Relaxed structures from a DFT study of C on As's site at the As core of the perfect 60° dislocation in GaAs (F-43m)

They can include metastable forms and reference structures, such as a clean host or a free molecule. Learned potentials proposed many of the starting structures, and made any amorphous part.

The defect in the dipole's cell (As287CGa288), relaxed in r2SCAN:
576
Lattice="18.9511 -19.7375 -0.8986 22.6495 19.7375 0.508 0 0 16.0337" pbc="T T T"
As 24.82 -0.432 -0.228
As 23.008 -3.709 0.009
Ga 18.301 -2.884 -0.015
Ga 25.316 -2.87 0.013
Ga 23.179 -6.174 0.139
As 16.055 -3.752 0.06
As 20.647 -16.861 0.212
Ga 23.03 -16.032 0.204
As 23.192 -13.563 0.236
As 25.608 -10.278 0.231
Ga 20.928 -9.454 0.222
As 20.871 -6.992 0.16
As 27.958 -6.921 0.205
Ga 16.258 -6.189 0.218
As 30.337 -3.435 0.19
Ga 16.124 -16.033 0.27
As 16.275 -13.579 0.329
Ga 25.557 -12.772 0.252
Ga 18.58 -12.741 0.267
As 18.623 -10.285 0.268
Ga 27.955 -9.443 0.27
Ga 30.301 -5.992 0.272
Ga 14.064 -9.478 0.388
As 14.008 -7.06 0.396
Ga 11.633 -3.031 0.421
As 11.126 -0.652 0.36
As 11.766 -10.248 0.49
Ga 32.881 -2.736 0.496
Ga 9.496 -6.352 0.615
As 9.438 -3.975 0.629
As 7.174 -7.04 0.717
As 40.429 -0.435 0.668
As 33.503 -0.313 0.738
Ga 35.914 0.452 0.697
Ga 5.257 -2.87 0.826
As 36.459 2.876 0.84
Ga 8.164 0.265 1.012
Ga 1.203 0.44 1.049
Ga 32.139 3.979 1.011
Ga 34.436 7.079 0.954
As 5.728 -0.449 1.059
As 8.829 2.703 1.12
As 29.903 3.116 1.145
As 32.131 6.367 1.063
As 11.315 5.995 1.249
Ga 27.564 7.08 1.245
Ga 29.817 10.296 1.167
Ga 11.352 3.438 1.259
Ga 13.649 6.919 1.326
As 13.658 9.443 1.275
As 27.526 9.498 1.261
Ga 16.002 10.271 1.349
Ga 25.349 13.592 1.338
Ga 25.444 3.744 1.415
As 18.405 6.152 1.408
As 25.315 6.189 1.356
Ga 20.712 6.983 1.404
As 20.674 9.446 1.377
Ga 22.981 10.284 1.352
As 23.04 12.741 1.381
As 16.067 12.761 1.356
Ga 18.428 13.559 1.399
As 25.564 16.041 1.401
As 14.44 -0.542 1.54
As 16.249 2.833 1.462
As 23.208 2.86 1.506
Ga 18.551 3.685 1.492
As 18.628 16.024 1.462
Ga 21.006 16.864 1.47
As 21.357 -0.441 1.749
Ga 16.667 0.384 1.668
Ga 23.615 0.42 1.733
As 28.272 -0.356 1.774
As 19.497 -3.716 2.014
Ga 21.778 -2.884 1.98
As 26.6 -3.657 2.062
Ga 14.912 -2.928 2.063
Ga 28.947 -2.771 2.122
Ga 30.268 0.907 2.059
Ga 19.539 -16.025 2.224
Ga 22.042 -12.738 2.241
As 22.093 -10.271 2.229
Ga 24.425 -9.458 2.225
As 17.414 -7.01 2.224
As 24.388 -6.98 2.16
Ga 19.693 -6.171 2.155
Ga 26.715 -6.138 2.185
As 17.2 -16.881 2.263
As 19.71 -13.565 2.265
Ga 15.179 -12.726 2.348
As 29.119 -10.323 2.293
Ga 17.479 -9.457 2.275
As 31.478 -6.887 2.308
As 15.195 -10.293 2.378
Ga 12.869 -6.263 2.417
As 12.73 -3.853 2.412
Ga 10.638 -9.509 2.538
Ga 33.856 -6.121 2.455
As 34.02 -3.634 2.508
As 10.611 -7.114 2.604
Ga 36.46 -2.858 2.574
Ga 6.088 -6.212 2.746
Ga 8.479 -3.106 2.732
As 36.971 -0.424 2.691
Ga 39.355 0.422 2.68
As 6.175 -3.783 2.848
Ga 32.569 0.737 2.786
Ga 35.459 3.808 2.86
As 35.532 6.232 2.938
As 2.286 -0.418 3.043
As 33.171 3.092 2.983
As 9.055 -0.739 3.078
Ga 4.668 0.423 3.066
As 5.211 2.853 3.103
Ga 7.663 3.592 3.123
Ga 30.996 7.122 3.092
As 30.964 9.522 3.149
Ga 28.76 3.906 3.168
As 7.765 6.093 3.156
As 28.718 6.312 3.232
Ga 10.141 6.882 3.232
As 12.665 2.702 3.306
Ga 12.488 10.317 3.258
Ga 26.398 10.306 3.28
As 26.435 12.741 3.33
Ga 13.144 0.231 3.425
As 26.596 2.913 3.426
Ga 14.983 3.634 3.422
As 14.878 6.121 3.354
As 21.882 6.159 3.414
Ga 17.205 6.966 3.398
Ga 24.162 7.007 3.364
As 17.182 9.445 3.362
As 24.116 9.456 3.351
Ga 19.512 10.265 3.381
As 19.58 12.732 3.4
Ga 21.913 13.566 3.394
Ga 24.477 16.884 3.423
As 19.762 2.856 3.522
Ga 22.037 3.702 3.495
As 22.129 16.023 3.455
As 17.892 -0.446 3.72
Ga 20.152 0.408 3.713
Ga 27.04 0.496 3.726
As 24.818 -0.434 3.78
As 23.002 -3.709 4.017
Ga 18.32 -2.882 4.002
Ga 25.312 -2.872 4.02
Ga 23.178 -6.174 4.147
As 16.08 -3.753 4.091
As 20.651 -16.865 4.219
Ga 23.034 -16.036 4.213
As 23.193 -13.567 4.244
As 25.61 -10.287 4.237
Ga 20.925 -9.454 4.23
As 20.87 -6.992 4.169
As 27.958 -6.924 4.214
Ga 16.263 -6.192 4.23
As 30.337 -3.436 4.198
Ga 16.121 -16.032 4.279
As 16.273 -13.578 4.339
Ga 25.561 -12.784 4.258
Ga 18.578 -12.74 4.275
As 18.619 -10.283 4.276
Ga 27.954 -9.446 4.278
Ga 30.3 -5.994 4.28
Ga 14.066 -9.477 4.399
As 14.009 -7.056 4.404
Ga 11.636 -3.019 4.438
As 11.133 -0.643 4.388
As 11.78 -10.279 4.524
Ga 32.879 -2.735 4.504
Ga 9.479 -6.361 4.636
As 7.166 -7.048 4.738
As 9.457 -3.981 4.747
As 40.437 -0.436 4.673
As 33.501 -0.311 4.747
Ga 35.912 0.458 4.705
As 36.454 2.885 4.849
Ga 5.195 -2.862 4.882
Ga 32.138 3.976 5.02
Ga 34.443 7.055 4.973
As 5.721 -0.446 5.079
Ga 8.149 0.312 5.072
Ga 1.211 0.434 5.055
As 8.827 2.73 5.144
As 32.131 6.363 5.074
As 29.903 3.111 5.155
Ga 29.819 10.284 5.177
Ga 11.357 3.442 5.275
As 11.316 5.997 5.258
Ga 13.65 6.92 5.335
Ga 27.563 7.077 5.254
As 13.659 9.444 5.284
As 27.525 9.496 5.27
Ga 25.444 3.742 5.425
As 18.404 6.151 5.417
As 25.314 6.187 5.365
Ga 20.71 6.982 5.414
As 20.672 9.444 5.387
Ga 16.004 10.272 5.358
Ga 22.977 10.282 5.362
As 23.038 12.738 5.391
As 16.069 12.762 5.363
Ga 18.432 13.56 5.406
Ga 25.346 13.587 5.351
As 25.524 16.038 5.43
As 16.247 2.832 5.471
As 23.208 2.859 5.515
Ga 18.549 3.684 5.501
As 18.642 16.025 5.468
Ga 21.027 16.862 5.474
As 14.439 -0.544 5.553
Ga 16.667 0.383 5.677
Ga 23.615 0.419 5.742
As 21.357 -0.442 5.759
As 28.272 -0.358 5.782
As 19.5 -3.716 6.034
Ga 21.781 -2.884 5.993
As 26.599 -3.658 6.069
Ga 14.911 -2.93 6.082
Ga 28.947 -2.772 6.129
Ga 30.268 0.903 6.07
Ga 19.54 -16.026 6.23
Ga 22.043 -12.739 6.248
As 22.093 -10.272 6.235
Ga 24.425 -9.459 6.229
As 17.416 -7.011 6.237
As 24.388 -6.981 6.166
Ga 19.694 -6.171 6.165
Ga 26.715 -6.139 6.192
As 17.201 -16.882 6.269
As 19.711 -13.566 6.271
As 29.119 -10.324 6.302
Ga 17.479 -9.457 6.286
As 31.478 -6.888 6.316
Ga 15.178 -12.724 6.358
As 15.195 -10.29 6.39
Ga 12.868 -6.26 6.426
As 12.725 -3.849 6.433
Ga 33.857 -6.121 6.462
As 34.022 -3.635 6.513
Ga 10.639 -9.507 6.555
As 10.61 -7.111 6.619
Ga 36.462 -2.858 6.575
As 36.973 -0.424 6.695
Ga 39.358 0.421 6.686
Ga 6.088 -6.213 6.775
Ga 8.476 -3.106 6.841
Ga 32.569 0.737 6.797
As 6.172 -3.783 6.87
Ga 35.459 3.806 6.877
As 33.17 3.093 6.994
As 35.533 6.23 6.965
As 9.05 -0.736 7.11
As 2.282 -0.418 7.057
Ga 4.662 0.425 7.086
As 5.21 2.854 7.117
Ga 30.997 7.123 7.102
Ga 7.662 3.595 7.152
Ga 28.761 3.906 7.177
As 7.765 6.094 7.173
As 28.719 6.312 7.241
Ga 10.141 6.88 7.244
As 30.965 9.522 7.162
As 12.663 2.698 7.32
Ga 12.488 10.316 7.267
Ga 26.398 10.306 7.292
As 26.435 12.74 7.343
Ga 13.14 0.226 7.44
As 26.597 2.913 7.435
Ga 14.98 3.631 7.433
As 14.877 6.119 7.364
As 21.881 6.158 7.423
Ga 17.204 6.964 7.408
Ga 24.161 7.006 7.374
As 17.181 9.443 7.371
As 24.115 9.455 7.36
Ga 19.511 10.264 7.391
As 19.579 12.731 7.409
Ga 21.912 13.565 7.406
As 19.76 2.855 7.532
Ga 22.035 3.701 7.504
As 22.124 16.022 7.475
Ga 24.469 16.883 7.462
As 17.888 -0.447 7.73
Ga 20.15 0.407 7.723
Ga 27.041 0.497 7.734
As 24.82 -0.434 7.789
As 23.008 -3.71 8.026
Ga 18.307 -2.883 8.018
Ga 25.316 -2.872 8.029
As 16.063 -3.752 8.118
As 20.648 -16.862 8.228
Ga 23.031 -16.033 8.225
As 25.608 -10.279 8.245
Ga 20.928 -9.455 8.237
As 20.871 -6.993 8.178
As 27.958 -6.921 8.221
Ga 16.259 -6.191 8.24
Ga 23.179 -6.175 8.155
As 30.338 -3.435 8.205
Ga 16.124 -16.033 8.286
As 16.275 -13.579 8.347
As 23.192 -13.564 8.252
Ga 25.558 -12.773 8.266
Ga 18.581 -12.742 8.283
As 18.623 -10.285 8.284
Ga 27.954 -9.443 8.286
Ga 30.301 -5.992 8.288
Ga 14.062 -9.47 8.409
As 14.005 -7.052 8.415
As 11.136 -0.654 8.408
Ga 11.62 -3.041 8.478
Ga 32.882 -2.736 8.511
As 11.77 -10.251 8.556
Ga 9.497 -6.341 8.662
As 40.431 -0.436 8.682
Ga 35.915 0.451 8.712
As 7.176 -7.04 8.758
As 33.504 -0.314 8.755
As 9.435 -3.969 8.858
Ga 5.237 -2.868 8.927
As 36.46 2.876 8.857
Ga 32.139 3.98 9.031
Ga 34.438 7.077 8.993
As 5.715 -0.446 9.096
Ga 8.145 0.279 9.118
Ga 1.205 0.438 9.066
As 32.131 6.368 9.085
As 8.824 2.707 9.167
As 29.903 3.118 9.166
Ga 29.819 10.296 9.188
Ga 11.349 3.428 9.291
As 11.314 5.989 9.269
Ga 13.647 6.915 9.345
Ga 27.565 7.08 9.262
As 13.657 9.441 9.292
As 27.528 9.499 9.28
Ga 25.445 3.744 9.433
As 18.403 6.149 9.426
As 25.316 6.189 9.374
Ga 20.71 6.981 9.423
As 20.673 9.444 9.396
Ga 16.001 10.269 9.366
Ga 22.979 10.282 9.373
As 23.038 12.739 9.401
As 16.066 12.76 9.371
Ga 18.428 13.558 9.414
Ga 25.347 13.59 9.365
As 16.244 2.828 9.481
As 23.209 2.859 9.524
Ga 18.547 3.682 9.511
As 18.629 16.024 9.476
As 25.551 16.039 9.455
Ga 21.008 16.863 9.483
As 14.431 -0.547 9.565
Ga 16.661 0.378 9.688
Ga 23.616 0.42 9.75
As 21.359 -0.442 9.766
As 28.274 -0.355 9.791
As 19.506 -3.717 10.038
Ga 21.785 -2.884 9.999
As 26.601 -3.656 10.078
Ga 14.866 -2.936 10.108
Ga 28.949 -2.77 10.137
Ga 30.269 0.908 10.077
Ga 19.54 -16.024 10.24
As 22.094 -10.27 10.245
Ga 24.425 -9.457 10.239
As 17.415 -7.013 10.244
As 24.389 -6.979 10.176
Ga 19.693 -6.173 10.173
Ga 26.716 -6.137 10.201
As 17.201 -16.882 10.278
As 19.711 -13.565 10.28
Ga 22.042 -12.737 10.257
As 29.119 -10.32 10.309
Ga 17.481 -9.458 10.292
As 31.478 -6.887 10.324
Ga 15.181 -12.723 10.365
As 15.196 -10.29 10.396
Ga 12.848 -6.24 10.424
Ga 33.856 -6.121 10.471
As 12.675 -3.837 10.502
As 34.019 -3.635 10.523
Ga 10.626 -9.442 10.588
Ga 36.458 -2.859 10.587
As 10.581 -7.04 10.689
As 36.972 -0.427 10.706
Ga 39.356 0.421 10.695
Ga 6.079 -6.211 10.796
Ga 32.571 0.735 10.802
As 6.219 -3.792 10.913
Ga 35.462 3.801 10.881
As 33.172 3.091 11.001
As 35.537 6.224 10.966
Ga 8.573 -3.239 11.12
As 2.275 -0.417 11.065
Ga 4.658 0.425 11.103
As 5.209 2.856 11.126
Ga 31 7.134 11.113
As 9.017 -0.798 11.15
Ga 7.658 3.611 11.155
Ga 28.762 3.913 11.188
As 7.762 6.106 11.177
Ga 10.141 6.885 11.249
As 30.971 9.534 11.17
As 12.65 2.669 11.333
As 28.723 6.322 11.251
Ga 12.488 10.318 11.275
Ga 26.4 10.306 11.302
As 26.599 2.918 11.443
Ga 14.968 3.615 11.442
As 14.871 6.108 11.372
As 21.883 6.159 11.432
Ga 17.199 6.958 11.415
Ga 24.163 7.007 11.382
As 17.178 9.439 11.379
As 24.117 9.455 11.37
Ga 19.508 10.262 11.399
As 19.574 12.729 11.416
As 26.431 12.737 11.353
Ga 21.906 13.563 11.413
Ga 13.107 0.183 11.454
As 19.762 2.855 11.539
Ga 22.037 3.702 11.512
As 22.109 16.022 11.478
Ga 24.449 16.886 11.458
As 17.892 -0.448 11.736
Ga 20.153 0.408 11.729
Ga 27.043 0.5 11.743
As 24.821 -0.431 11.797
As 23.008 -3.708 12.035
Ga 18.317 -2.883 12.019
Ga 25.317 -2.869 12.038
As 16.079 -3.759 12.106
As 20.648 -16.862 12.236
Ga 23.03 -16.03 12.232
Ga 20.928 -9.454 12.247
As 20.872 -6.992 12.186
As 27.958 -6.921 12.23
Ga 16.253 -6.198 12.247
Ga 23.179 -6.173 12.164
As 30.337 -3.434 12.214
Ga 16.124 -16.033 12.295
As 23.192 -13.561 12.261
Ga 25.557 -12.772 12.276
Ga 18.581 -12.74 12.292
As 18.623 -10.284 12.293
As 25.608 -10.278 12.255
Ga 27.954 -9.442 12.295
Ga 30.301 -5.992 12.297
As 16.276 -13.579 12.355
Ga 14.066 -9.465 12.414
As 13.996 -7.048 12.416
As 11.106 -0.716 12.416
As 11.781 -10.27 12.54
Ga 11.316 -3.166 12.523
Ga 32.88 -2.736 12.52
Ga 9.487 -5.942 12.672
C 9.488 -3.964 12.725
As 40.429 -0.436 12.691
Ga 35.914 0.452 12.721
As 7.247 -6.974 12.757
As 33.503 -0.313 12.763
Ga 5.176 -2.881 12.911
As 36.459 2.876 12.866
Ga 32.139 3.977 13.037
Ga 34.442 7.063 12.989
As 5.716 -0.457 13.101
Ga 8.157 0.33 13.11
Ga 1.202 0.439 13.074
As 32.132 6.365 13.091
As 8.827 2.745 13.166
As 29.904 3.115 13.173
Ga 29.857 10.352 13.194
Ga 11.35 3.444 13.292
As 11.316 5.999 13.275
Ga 27.578 7.106 13.271
As 13.658 9.444 13.3
As 27.558 9.531 13.287
Ga 25.45 3.754 13.441
As 18.402 6.149 13.433
As 25.327 6.203 13.382
Ga 13.649 6.92 13.351
Ga 20.708 6.981 13.43
As 20.669 9.442 13.403
Ga 16.002 10.271 13.374
Ga 22.975 10.28 13.379
As 23.03 12.736 13.409
As 16.067 12.761 13.38
Ga 18.428 13.558 13.423
Ga 25.335 13.585 13.371
As 16.246 2.828 13.487
As 23.214 2.866 13.532
Ga 18.548 3.682 13.517
As 18.629 16.023 13.485
As 25.507 16.035 13.453
Ga 21.008 16.864 13.493
As 14.436 -0.545 13.562
Ga 16.664 0.379 13.692
As 21.361 -0.438 13.775
As 28.273 -0.356 13.799
Ga 23.618 0.424 13.758
As 19.505 -3.716 14.045
Ga 21.785 -2.881 14.008
As 26.601 -3.656 14.087
Ga 14.865 -2.935 14.063
Ga 28.948 -2.77 14.147
Ga 30.269 0.906 14.087
Ga 19.539 -16.024 14.248
Ga 24.425 -9.456 14.249
As 24.388 -6.978 14.185
Ga 19.694 -6.171 14.181
Ga 26.716 -6.137 14.21
As 17.201 -16.882 14.287
As 19.711 -13.565 14.289
Ga 22.042 -12.737 14.266
As 22.094 -10.27 14.254
As 29.119 -10.32 14.318
Ga 17.482 -9.458 14.302
As 17.416 -7.013 14.251
As 31.478 -6.887 14.333
Ga 15.181 -12.723 14.372
As 15.197 -10.29 14.402
As 12.686 -3.864 14.411
Ga 8.662 -3.275 14.438
Ga 10.619 -9.451 14.536
Ga 12.856 -6.266 14.453
Ga 33.856 -6.121 14.48
As 34.019 -3.635 14.532
As 10.573 -7.046 14.571
Ga 36.458 -2.859 14.596
As 36.971 -0.427 14.715
Ga 39.355 0.422 14.705
Ga 6.087 -6.195 14.758
As 6.284 -3.778 14.833
Ga 32.57 0.736 14.811
Ga 35.461 3.802 14.89
As 33.172 3.091 15.009
As 35.537 6.225 14.972
As 9.064 -0.84 15.062
As 2.272 -0.417 15.074
Ga 4.654 0.426 15.092
As 5.208 2.857 15.132
Ga 30.999 7.13 15.116
Ga 7.657 3.613 15.162
Ga 28.761 3.911 15.193
As 7.761 6.107 15.188
As 30.965 9.53 15.175
As 12.666 2.7 15.331
As 28.721 6.319 15.256
Ga 10.14 6.885 15.258
Ga 12.488 10.318 15.283
Ga 26.404 10.312 15.302
Ga 13.136 0.226 15.444
Ga 14.982 3.632 15.448
As 14.877 6.12 15.379
As 21.883 6.16 15.439
Ga 17.204 6.965 15.424
Ga 24.163 7.01 15.388
As 17.18 9.444 15.388
As 24.121 9.458 15.374
Ga 19.51 10.264 15.407
As 19.575 12.731 15.426
As 26.439 12.744 15.355
Ga 21.906 13.564 15.423
As 19.762 2.856 15.546
As 26.598 2.917 15.451
Ga 22.037 3.703 15.52
As 22.106 16.022 15.491
Ga 24.444 16.886 15.47
As 17.89 -0.446 15.743
Ga 20.151 0.408 15.737
Ga 27.042 0.499 15.751
